Relaxed structures: I4/mmm Li2CN2(101) on P42/mnm TiO2(100)

4 cells of Li2CN2(101) on 5 of TiO2(100), with [010] along [012]; the film is strained by +3.7% and −4.9% in the plane and +1.6% along its normal. The learned potential PET-MAD placed the film on the substrate, for up to three pairs of terminations. DFT then relaxed up to 6 Å on each side of the interface, with the rest of the substrate held and the rest of the film rigid, and the same atoms of each slab alone.

The interface (24 C, 48 Li, 48 N, 80 O and 40 Ti atoms), relaxed in r2SCAN+rVV10:
240
Lattice="-5.9148 4.5875 0 -2.9574 -9.175 0 0 0 51.2" pbc="T T F"
O -2.959 -7.46 6.5
O -5.917 -2.873 6.5
O -2.959 -2.873 6.5
O -5.917 1.715 6.5
O -2.959 1.715 6.5
Ti -4.44 -6.964 7.475
Ti -7.397 -2.377 7.475
Ti -4.44 -2.376 7.475
Ti -1.482 -2.377 7.475
Ti -4.44 2.211 7.475
O -5.912 -5.762 8.257
O -2.955 -5.762 8.257
O -5.912 -1.175 8.257
O -2.955 -1.175 8.257
O -5.912 3.413 8.257
O -7.393 -3.583 8.843
O -4.435 -3.583 8.843
O -1.478 -3.583 8.843
O -4.435 1.005 8.843
O -1.478 1.005 8.843
Ti -5.925 -4.62 9.717
Ti -2.967 -4.62 9.717
Ti -5.925 -0.033 9.717
Ti -2.967 -0.033 9.717
Ti -5.925 4.555 9.717
O -7.394 -5.435 10.612
O -4.437 -5.435 10.612
O -7.394 -0.848 10.612
O -4.437 -0.848 10.612
O -1.479 -0.848 10.612
O -2.957 -7.725 11.126
O -5.914 -3.138 11.126
O -2.957 -3.138 11.126
O -5.914 1.45 11.126
O -2.957 1.45 11.126
Ti -4.436 -6.881 12.03
Ti -7.394 -2.294 12.03
Ti -4.436 -2.294 12.03
Ti -1.479 -2.294 12.03
Ti -4.436 2.294 12.03
O -5.915 -5.983 12.928
O -2.957 -5.983 12.928
O -5.915 -1.396 12.928
O -2.957 -1.396 12.928
O -5.915 3.192 12.928
O -7.393 -3.69 13.426
O -4.436 -3.689 13.426
O -1.479 -3.689 13.426
O -4.436 0.898 13.426
O -1.479 0.898 13.426
Ti -5.915 -4.588 14.324
Ti -2.957 -4.588 14.324
Ti -5.915 0 14.324
Ti -2.957 0 14.324
Ti 0 0 14.324
O -7.393 -5.485 15.222
O -4.436 -5.485 15.222
O -7.393 -0.898 15.222
O -4.436 -0.898 15.222
O -1.479 -0.898 15.222
O -2.957 -7.779 15.72
O -5.915 -3.192 15.72
O -2.957 -3.192 15.72
O -5.915 1.396 15.72
O -2.957 1.396 15.72
Ti -4.436 -6.881 16.618
Ti -7.394 -2.294 16.618
Ti -4.436 -2.294 16.618
Ti -1.479 -2.294 16.618
Ti -4.436 2.294 16.618
O -5.915 -5.983 17.516
O -2.957 -5.983 17.516
O -5.915 -1.396 17.516
O -2.957 -1.396 17.516
O -5.915 3.192 17.516
O -7.393 -3.69 18.014
O -4.436 -3.689 18.014
O -1.479 -3.689 18.014
O -4.436 0.898 18.014
O -1.479 0.898 18.014
Ti -5.915 -4.588 18.912
Ti -2.957 -4.588 18.912
Ti -5.915 0 18.912
Ti -2.957 0 18.912
Ti 0 0 18.912
O -7.396 -5.459 19.811
O -4.435 -5.459 19.788
O -7.396 -0.887 19.794
O -4.434 -0.879 19.807
O -1.49 -0.87 19.791
O -2.957 -7.788 20.341
O -2.987 -3.158 20.337
O -5.897 1.417 20.331
O -5.901 -3.191 20.355
O -2.979 1.422 20.355
Ti -1.442 -2.333 21.134
Ti -7.404 -2.401 21.186
Ti -4.419 -2.276 21.246
Ti -4.492 -6.874 21.292
Ti -4.352 2.363 21.284
O -2.937 -5.889 22.035
O -5.958 -1.289 22.023
O -5.936 3.312 22.047
O -5.905 -5.883 22.104
O -2.969 -1.268 22.105
O -1.492 -3.471 22.601
O -4.457 -3.481 22.739
O -1.486 1.081 22.669
O -7.392 -3.476 22.778
O -4.455 1.121 22.773
Ti -2.964 -4.628 23.32
Ti -5.926 -0.048 23.35
Ti -5.91 4.508 23.401
Ti -3.036 -0.095 23.541
Ti -5.884 -4.449 23.861
O -4.557 -0.844 24.291
O -7.45 -5.383 24.376
O -4.254 -5.276 24.447
O -1.485 -0.544 24.459
O -7.386 -0.425 24.473
N -5.897 -3.535 25.595
Li -6.332 -1.564 25.829
Li -4.694 2.631 25.925
Li -2.936 -4.84 26.056
N -3.566 0.954 26.233
Li -1.69 -0.075 26.311
C -6.2 -4.292 26.542
C -4.336 0.177 26.802
N -6.44 2.771 26.853
N -2.034 -6.304 26.96
C -1.483 -2.539 27.05
C -2.89 -7.12 27.221
N -2.453 -3.278 27.283
N -6.488 -5.062 27.427
N -5.1 -0.614 27.355
N -3.759 -7.95 27.503
Li -5.589 -7.101 27.679
Li -4.236 -2.452 27.681
Li -7.081 -0.285 27.883
Li -5.624 4.177 27.91
Li -2.381 -3.207 29.443
Li -5.22 -0.791 29.448
Li -3.824 -7.846 29.528
Li -6.658 -5.386 29.485
N -4.318 -2.603 29.727
N -2.821 1.979 29.749
N -7.204 -0.361 29.86
N -5.664 4.152 29.901
C -2.065 -5.764 30.35
C -5.036 -3.411 30.312
C -3.559 1.172 30.312
C -0.569 -1.217 30.373
N -2.845 -6.573 30.846
N -1.397 -1.991 30.844
N -5.751 -4.221 30.893
N -4.289 0.362 30.875
Li -4.826 -6.058 31.185
Li -7.784 -3.765 31.185
Li -3.347 -1.471 31.185
Li -6.305 0.823 31.185
Li -2.936 -6.723 32.91
Li -5.894 -4.429 32.91
Li -1.458 -2.135 32.91
Li -4.415 0.159 32.91
N -4.894 -6.266 33.185
N -7.851 -3.972 33.185
N -3.415 -1.679 33.185
N -6.372 0.615 33.185
C -5.664 -7.027 33.752
C -8.621 -4.734 33.752
C -4.185 -2.44 33.752
C -7.143 -0.146 33.752
N -1.997 -5.495 34.322
N -4.954 -3.202 34.322
N -0.518 -0.908 34.322
N -3.475 1.386 34.322
Li -3.952 -5.041 34.595
Li -6.909 -2.747 34.595
Li -2.473 -0.454 34.595
Li -5.43 1.84 34.595
Li -2.062 -5.705 36.32
Li -5.019 -3.411 36.32
Li -0.583 -1.117 36.32
Li -3.54 1.176 36.32
N -4.019 -5.248 36.595
N -6.976 -2.955 36.595
N -2.54 -0.661 36.595
N -5.498 1.633 36.595
C -4.789 -6.01 37.163
C -7.747 -3.716 37.163
C -3.311 -1.422 37.163
C -6.268 0.871 37.163
N -5.558 -6.771 37.732
N -8.516 -4.478 37.732
N -4.08 -2.184 37.732
N -7.037 0.11 37.732
Li -3.077 -4.023 38.005
Li -6.034 -1.73 38.005
Li -1.598 0.564 38.005
Li -4.556 2.858 38.005
Li -5.623 -6.981 39.73
Li -8.581 -4.688 39.73
Li -4.144 -2.394 39.73
Li -7.102 -0.1 39.73
N -3.144 -4.231 40.005
N -6.102 -1.937 40.005
N -1.666 0.356 40.005
N -4.623 2.65 40.005
C -3.91 -5.019 40.547
C -6.868 -2.725 40.547
C -2.431 -0.431 40.547
C -5.389 1.863 40.547
N -4.673 -5.812 41.086
N -7.63 -3.518 41.086
N -3.194 -1.224 41.086
N -6.152 1.069 41.086
Li -3.687 -7.609 41.41
Li -6.644 -5.315 41.41
Li -2.208 -3.021 41.41
Li -5.165 -0.727 41.41
Li -4.819 -6.001 43.11
Li -7.777 -3.707 43.11
Li -3.341 -1.413 43.11
Li -6.298 0.88 43.11
N -3.812 -7.771 43.444
N -6.77 -5.477 43.444
N -2.333 -3.183 43.444
N -5.291 -0.89 43.444
C -3.108 -3.994 43.953
C -6.065 -1.7 43.953
C -1.629 0.594 43.953
C -4.586 2.888 43.953
N -3.873 -4.799 44.461
N -6.83 -2.506 44.461
N -2.394 -0.212 44.461
N -5.351 2.082 44.461
Li -2.808 -6.493 44.676
Li -5.766 -4.199 44.676
Li -1.329 -1.905 44.676
Li -4.287 0.388 44.676

The strained slab of I4/mmm Li2CN2(101) alone (24 C, 48 Li and 48 N atoms), relaxed in r2SCAN+rVV10:
120
Lattice="-5.9148 4.5875 0 -2.9574 -9.175 0 0 0 32" pbc="T T F"
Li -3.179 -4.205 6.77
Li -6.137 -1.911 6.77
Li -1.701 0.382 6.768
Li -4.658 2.676 6.768
N -2.115 -5.902 6.987
N -5.072 -3.608 6.987
N -0.636 -1.315 6.985
N -3.593 0.979 6.985
C -2.886 -6.712 7.486
C -5.843 -4.418 7.486
C -1.407 -2.124 7.485
C -4.364 0.17 7.485
N -3.663 -7.524 7.991
N -6.62 -5.23 7.991
N -2.184 -2.935 7.992
N -5.141 -0.642 7.992
Li -5.611 -6.999 8.332
Li -8.568 -4.706 8.332
Li -4.132 -2.411 8.333
Li -7.089 -0.117 8.333
Li -3.789 -7.689 10.031
Li -6.747 -5.396 10.031
Li -2.31 -3.102 10.032
Li -5.268 -0.808 10.032
N -2.802 1.981 10.35
N -5.759 4.275 10.35
N -4.28 -2.606 10.35
N -7.238 -0.312 10.35
C -2.082 -5.702 10.886
C -5.039 -3.409 10.886
C -0.603 -1.115 10.886
C -3.56 1.179 10.886
N -2.841 -6.503 11.424
N -5.798 -4.21 11.424
N -1.362 -1.916 11.424
N -4.319 0.378 11.424
Li -4.833 -6.013 11.736
Li -7.791 -3.719 11.736
Li -3.355 -1.425 11.736
Li -6.312 0.868 11.736
Li -2.944 -6.677 13.461
Li -5.901 -4.383 13.461
Li -1.465 -2.09 13.461
Li -4.422 0.204 13.461
N -4.901 -6.221 13.736
N -7.858 -3.927 13.736
N -3.422 -1.633 13.736
N -6.38 0.661 13.736
C -5.671 -6.982 14.303
C -8.629 -4.688 14.303
C -4.192 -2.394 14.303
C -7.15 -0.101 14.303
N -2.004 -5.45 14.873
N -4.961 -3.156 14.873
N -0.525 -0.862 14.873
N -3.483 1.431 14.873
Li -3.959 -4.995 15.146
Li -6.916 -2.702 15.146
Li -2.48 -0.408 15.146
Li -5.438 1.886 15.146
Li -2.069 -5.66 16.871
Li -5.026 -3.366 16.871
Li -0.59 -1.072 16.871
Li -3.548 1.222 16.871
N -4.026 -5.203 17.146
N -6.984 -2.909 17.146
N -2.547 -0.616 17.146
N -5.505 1.678 17.146
C -4.797 -5.964 17.714
C -7.754 -3.671 17.714
C -3.318 -1.377 17.714
C -6.275 0.917 17.714
N -5.566 -6.726 18.283
N -8.523 -4.432 18.283
N -4.087 -2.139 18.283
N -7.044 0.155 18.283
Li -3.084 -3.978 18.556
Li -6.042 -1.684 18.556
Li -1.606 0.61 18.556
Li -4.563 2.903 18.556
Li -5.63 -6.936 20.281
Li -8.588 -4.642 20.281
Li -4.152 -2.348 20.281
Li -7.109 -0.055 20.281
N -3.152 -4.186 20.556
N -6.109 -1.892 20.556
N -1.673 0.402 20.556
N -4.63 2.696 20.556
C -3.917 -4.973 21.098
C -6.875 -2.679 21.098
C -2.439 -0.385 21.098
C -5.396 1.908 21.098
N -4.68 -5.766 21.637
N -7.638 -3.473 21.637
N -3.201 -1.179 21.637
N -6.159 1.115 21.637
Li -3.694 -7.563 21.961
Li -6.651 -5.269 21.961
Li -2.215 -2.976 21.961
Li -5.173 -0.682 21.961
Li -4.827 -5.955 23.661
Li -7.784 -3.662 23.661
Li -3.348 -1.368 23.661
Li -6.305 0.926 23.661
N -3.819 -7.725 23.995
N -6.777 -5.432 23.995
N -2.341 -3.138 23.995
N -5.298 -0.844 23.995
C -3.115 -3.948 24.504
C -6.072 -1.654 24.504
C -1.636 0.639 24.504
C -4.594 2.933 24.504
N -3.88 -4.754 25.012
N -6.838 -2.46 25.012
N -2.401 -0.166 25.012
N -5.359 2.127 25.012
Li -2.815 -6.447 25.227
Li -5.773 -4.154 25.227
Li -1.337 -1.86 25.227
Li -4.294 0.434 25.227
